Relaxed structures: P63/mmc Er(0001) on I-42d CuInTe2(103)

12 cells of Er(0001) on 2 of CuInTe2(103), with [1-100] along [010]; the film is strained by +4.5% and +0.4% in the plane and −1.7% along its normal. The learned potential PET-MAD placed the film on the substrate, for up to three pairs of terminations. DFT then relaxed up to 6 Å on each side of the interface, with the rest of the substrate held and the rest of the film rigid, and the same atoms of each slab alone.

The interface (Cu28Er60In28Te56), relaxed in r2SCAN+rVV10:
172
Lattice="6.2088 0 0 0 22.3801 0 0 0 50.4" pbc="T T F"
Te 1.324 4.618 7.02
Te 4.429 15.808 7.02
Cu 2.953 6.138 7.93
Cu 6.058 17.328 7.93
Te 1.328 0.71 7.962
Te 4.432 11.9 7.962
Cu 2.627 2.869 8.333
Cu 5.731 14.059 8.333
In 5.741 9.895 9.169
In 2.636 21.085 9.169
Te 4.596 7.319 9.288
Te 1.491 18.509 9.288
In 0.134 5.072 9.476
In 3.238 16.262 9.476
Te 4.653 2.821 9.867
Te 1.548 14.011 9.867
Cu 0.189 0.845 10.267
Cu 3.293 12.035 10.267
Te 1.783 9.941 10.822
Te 4.887 21.131 10.822
Cu 3.039 7.736 11.309
Cu 6.144 18.926 11.309
Te 1.545 5.717 11.829
Te 4.649 16.907 11.829
In 3.128 3.417 12.136
In 0.024 14.607 12.136
Te 1.34 1.278 12.567
Te 4.444 12.468 12.567
In 0 10.316 12.997
In 3.104 21.506 12.997
Te 4.657 7.988 13.31
Te 1.552 19.178 13.31
Cu 0 6.013 13.858
Cu 3.104 17.203 13.858
Te 4.869 3.862 14.288
Te 1.765 15.052 14.288
Cu 0 1.71 14.718
Cu 3.104 12.9 14.718
Te 1.552 10.926 15.266
Te 4.657 22.116 15.266
In 3.104 8.597 15.579
In 0 19.787 15.579
Te 1.34 6.445 16.009
Te 4.444 17.636 16.009
In 3.104 4.294 16.439
In 0 15.484 16.439
Te 1.552 1.965 16.752
Te 4.657 13.156 16.752
Cu 0 11.181 17.3
Cu 3.104 22.371 17.3
Te 4.869 9.029 17.73
Te 1.765 20.219 17.73
Cu 0 6.878 18.16
Cu 3.104 18.068 18.16
Te 4.657 4.903 18.708
Te 1.552 16.093 18.708
In 0 2.575 19.021
In 3.104 13.764 19.021
Te 4.444 0.423 19.451
Te 1.34 11.613 19.451
In 3.104 9.461 19.881
In 0 20.651 19.881
Te 1.552 7.133 20.193
Te 4.657 18.323 20.193
Cu 3.104 5.158 20.742
Cu 0 16.348 20.742
Te 1.765 3.007 21.172
Te 4.869 14.197 21.172
Cu 3.104 0.855 21.602
Cu 0 12.045 21.602
Te 4.657 10.07 22.15
Te 1.552 21.26 22.15
In 0 7.742 22.462
In 3.104 18.932 22.462
Te 4.444 5.59 22.893
Te 1.34 16.78 22.893
In 0 3.439 23.323
In 3.104 14.629 23.323
Te 4.657 1.11 23.635
Te 1.552 12.3 23.635
Cu 3.104 10.326 24.183
Cu 0 21.516 24.183
Te 1.765 8.174 24.614
Te 4.869 19.364 24.614
Cu 3.104 6.023 25.044
Cu 0 17.213 25.044
Te 1.597 4.056 25.573
Te 4.701 15.231 25.571
In 2.934 1.626 25.847
In 6.128 12.835 25.883
Te 4.421 10.637 26.371
Te 1.275 21.781 26.422
In 0.187 8.642 26.928
In 3.165 19.727 26.86
Te 4.76 6.324 26.984
Te 1.517 17.448 27.074
Cu 3.068 15.458 27.508
Cu 6.199 4.269 27.575
Te 5.014 1.948 27.665
Te 1.85 13.222 27.879
Cu 3.023 10.996 28.566
Cu 6.014 22.133 28.645
Te 1.654 8.98 29.497
Te 4.402 20.271 29.492
Te 1.406 4.919 29.801
In 4.722 6.726 29.752
Te 4.239 16.192 29.795
In 0.701 17.913 29.75
In 4.774 3.535 29.941
Te 4.958 11.651 30.142
In 0.62 14.445 30.076
Te 1.567 0.813 30.209
Er 2.56 7.06 31.927
Er 5.774 9.034 31.922
Er 2.683 10.847 31.864
Er 3.065 18.231 31.919
Er 0.141 20.353 31.877
Er 2.677 3.35 32.14
Er 3.037 14.593 32.174
Er 3.186 21.789 32.16
Er 5.754 5.237 32.288
Er 5.891 1.553 32.37
Er 6.19 16.35 32.352
Er 5.991 12.754 32.619
Er 1.819 8.999 34.69
Er 1.886 5.247 34.848
Er 4.939 7.164 34.846
Er 5.077 18.367 34.802
Er 1.957 20.071 34.795
Er 1.972 1.437 34.932
Er 2.075 12.702 34.89
Er 2.058 16.433 34.889
Er 5.123 21.938 34.885
Er 4.987 3.357 34.965
Er 4.979 10.757 34.953
Er 5.075 14.648 35.028
Er 6.035 1.51 37.599
Er 2.93 3.375 37.599
Er 6.035 5.24 37.599
Er 2.93 7.105 37.599
Er 6.035 8.97 37.599
Er 2.93 10.835 37.599
Er 6.035 12.7 37.599
Er 2.93 14.565 37.599
Er 6.035 16.43 37.599
Er 2.93 18.295 37.599
Er 6.035 20.16 37.599
Er 2.93 22.025 37.599
Er 1.945 1.503 40.436
Er 5.05 3.368 40.436
Er 1.945 5.233 40.436
Er 5.05 7.098 40.436
Er 1.945 8.963 40.436
Er 5.05 10.828 40.436
Er 1.945 12.693 40.436
Er 5.05 14.558 40.436
Er 1.945 16.423 40.436
Er 5.05 18.288 40.436
Er 1.945 20.153 40.436
Er 5.05 22.018 40.436
Er 6.035 1.495 43.155
Er 2.93 3.36 43.155
Er 6.035 5.225 43.155
Er 2.93 7.09 43.155
Er 6.035 8.955 43.155
Er 2.93 10.82 43.155
Er 6.035 12.685 43.155
Er 2.93 14.55 43.155
Er 6.035 16.415 43.155
Er 2.93 18.28 43.155
Er 6.035 20.145 43.155
Er 2.93 22.01 43.155

The strained slab of P63/mmc Er(0001) alone (Er60), relaxed in r2SCAN+rVV10:
60
Lattice="6.2088 0 0 0 22.3801 0 0 0 25.6" pbc="T T F"
Er 6.061 1.499 7.413
Er 2.956 3.364 7.414
Er 6.061 5.229 7.414
Er 2.956 7.094 7.414
Er 6.061 8.959 7.413
Er 2.956 10.824 7.414
Er 6.061 12.689 7.414
Er 2.957 14.554 7.413
Er 6.061 16.419 7.414
Er 2.957 18.285 7.413
Er 6.061 20.149 7.414
Er 2.957 22.014 7.414
Er 1.976 1.5 10.072
Er 5.08 3.365 10.072
Er 1.976 5.23 10.072
Er 5.08 7.095 10.072
Er 1.976 8.96 10.072
Er 5.08 10.825 10.072
Er 1.976 12.69 10.072
Er 5.08 14.555 10.072
Er 1.976 16.42 10.072
Er 5.08 18.285 10.072
Er 1.976 20.15 10.072
Er 5.08 22.015 10.072
Er 6.064 1.501 12.81
Er 2.96 3.366 12.81
Er 6.064 5.231 12.81
Er 2.96 7.096 12.81
Er 6.064 8.961 12.81
Er 2.96 10.826 12.81
Er 6.064 12.691 12.81
Er 2.96 14.556 12.81
Er 6.064 16.421 12.81
Er 2.96 18.286 12.81
Er 6.064 20.151 12.81
Er 2.96 22.016 12.81
Er 1.975 1.494 15.647
Er 5.08 3.359 15.647
Er 1.975 5.224 15.647
Er 5.08 7.089 15.647
Er 1.975 8.954 15.647
Er 5.08 10.819 15.647
Er 1.975 12.684 15.647
Er 5.08 14.549 15.647
Er 1.975 16.414 15.647
Er 5.08 18.279 15.647
Er 1.975 20.144 15.647
Er 5.08 22.009 15.647
Er 6.064 1.486 18.366
Er 2.96 3.351 18.366
Er 6.064 5.216 18.366
Er 2.96 7.081 18.366
Er 6.064 8.946 18.366
Er 2.96 10.811 18.366
Er 6.064 12.676 18.366
Er 2.96 14.541 18.366
Er 6.064 16.406 18.366
Er 2.96 18.271 18.366
Er 6.064 20.136 18.366
Er 2.96 22.001 18.366

The interface (Cu28Er60In28Te56), relaxed in r2SCAN+rVV10:
172
Lattice="6.2088 0 0 0 22.3801 0 0 0 50.4" pbc="T T F"
Te 4.527 6.762 7.052
Te 1.423 17.952 7.052
Te 4.436 2.164 7.853
Te 1.331 13.354 7.853
In 5.678 4.656 8.153
In 2.574 15.846 8.153
Te 1.497 8.886 8.706
Te 4.602 20.076 8.706
In 5.788 0.133 9.149
In 2.684 11.323 9.149
Cu 3.192 6.914 9.218
Cu 0.087 18.104 9.218
Te 1.759 4.774 9.767
Te 4.864 15.965 9.767
Cu 3.209 2.626 10.089
Cu 0.104 13.816 10.089
Te 1.695 0.633 10.836
Te 4.799 11.823 10.836
In 0.015 9.356 11.042
In 3.119 20.546 11.042
Te 4.415 7.272 11.495
Te 1.31 18.462 11.495
In 0.021 5.164 11.946
In 3.126 16.354 11.946
Te 4.661 2.844 12.23
Te 1.557 14.034 12.23
Cu 0 0.846 12.788
Cu 3.104 12.036 12.788
Te 1.765 9.884 13.218
Te 4.869 21.074 13.218
Cu 3.104 7.733 13.648
Cu 0 18.923 13.648
Te 1.552 5.758 14.196
Te 4.657 16.948 14.196
In 3.104 3.429 14.508
In 0 14.62 14.508
Te 1.34 1.278 14.939
Te 4.444 12.468 14.939
In 0 10.316 15.369
In 3.104 21.506 15.369
Te 4.657 7.988 15.681
Te 1.552 19.178 15.681
Cu 0 6.013 16.229
Cu 3.104 17.203 16.229
Te 4.869 3.862 16.66
Te 1.765 15.052 16.66
Cu 0 1.71 17.09
Cu 3.104 12.9 17.09
Te 1.552 10.926 17.638
Te 4.657 22.116 17.638
In 3.104 8.597 17.95
In 0 19.787 17.95
Te 1.34 6.445 18.381
Te 4.444 17.636 18.381
In 3.104 4.294 18.811
In 0 15.484 18.811
Te 1.552 1.965 19.123
Te 4.657 13.156 19.123
Cu 0 11.181 19.671
Cu 3.104 22.371 19.671
Te 4.869 9.029 20.102
Te 1.765 20.219 20.102
Cu 0 6.878 20.532
Cu 3.104 18.068 20.532
Te 4.657 4.903 21.08
Te 1.552 16.093 21.08
In 0 2.575 21.392
In 3.104 13.764 21.392
Te 4.444 0.423 21.823
Te 1.34 11.613 21.823
In 3.104 9.461 22.253
In 0 20.651 22.253
Te 1.552 7.133 22.565
Te 4.657 18.323 22.565
Cu 3.104 5.158 23.113
Cu 0 16.348 23.113
Te 1.765 3.007 23.544
Te 4.869 14.197 23.544
Cu 3.104 0.855 23.974
Cu 0 12.045 23.974
Te 4.657 10.07 24.522
Te 1.552 21.26 24.522
In 0 7.742 24.834
In 3.104 18.932 24.834
Te 4.444 5.59 25.264
Te 1.34 16.78 25.264
In 6.092 3.365 25.661
In 3.081 14.646 25.663
Te 1.704 12.207 25.88
Te 4.451 1.152 26.091
Cu 6.081 21.634 26.379
Cu 3.216 10.263 26.637
Te 1.794 8.169 26.904
Te 4.918 19.376 27.018
Cu 2.979 5.94 27.331
Cu 0.104 17.218 27.528
In 1.773 0.935 27.685
In 6.116 12.706 27.908
Te 4.732 15.171 27.925
Te 1.394 3.996 27.982
Te 4.728 10.387 28.769
In 0.858 8.366 29.547
In 3.884 19.687 29.677
Te 1.525 16.848 29.81
Te 0.989 20.642 29.796
Te 4.161 1.074 29.916
Te 3.558 6.355 29.868
Cu 6.034 3.341 30.076
Te 1.733 12.742 30.109
Cu 3.395 14.914 30.09
Cu 0.621 0.925 30.206
Cu 2.764 10.203 30.539
Er 2.445 3.511 31.074
Er 4.742 12.734 31.248
Er 4.954 16.881 31.315
Er 5.12 9.176 31.773
Er 5.543 5.581 31.858
Er 2.368 0.049 32.143
Er 2.074 18.854 32.119
Er 5.393 20.878 32.141
Er 2.197 7.727 32.194
Er 1.639 14.938 32.23
Er 5.554 2.085 32.423
Er 1.505 11.188 32.653
Er 4.471 14.919 34.341
Er 4.436 11.217 34.549
Er 4.495 18.628 34.628
Er 1.366 5.502 34.739
Er 4.495 7.486 34.762
Er 4.51 0.058 34.942
Er 1.53 1.966 34.863
Er 4.419 3.867 34.854
Er 1.337 16.913 34.889
Er 1.383 20.631 34.878
Er 1.291 9.172 35.034
Er 1.323 13.206 35.048
Er 2.378 0.042 37.539
Er 5.482 1.907 37.539
Er 2.378 3.772 37.539
Er 5.482 5.637 37.539
Er 2.378 7.502 37.539
Er 5.482 9.367 37.539
Er 2.378 11.232 37.539
Er 5.482 13.097 37.539
Er 2.378 14.962 37.539
Er 5.482 16.827 37.539
Er 2.378 18.692 37.539
Er 5.482 20.557 37.539
Er 4.497 0.035 40.376
Er 1.393 1.9 40.376
Er 4.497 3.765 40.376
Er 1.393 5.63 40.376
Er 4.497 7.495 40.376
Er 1.393 9.36 40.376
Er 4.497 11.225 40.376
Er 1.393 13.09 40.376
Er 4.497 14.955 40.376
Er 1.393 16.82 40.376
Er 4.497 18.685 40.376
Er 1.393 20.55 40.376
Er 2.378 0.027 43.095
Er 5.482 1.892 43.095
Er 2.378 3.757 43.095
Er 5.482 5.622 43.095
Er 2.378 7.487 43.095
Er 5.482 9.352 43.095
Er 2.378 11.217 43.095
Er 5.482 13.082 43.095
Er 2.378 14.947 43.095
Er 5.482 16.812 43.095
Er 2.378 18.677 43.095
Er 5.482 20.542 43.095
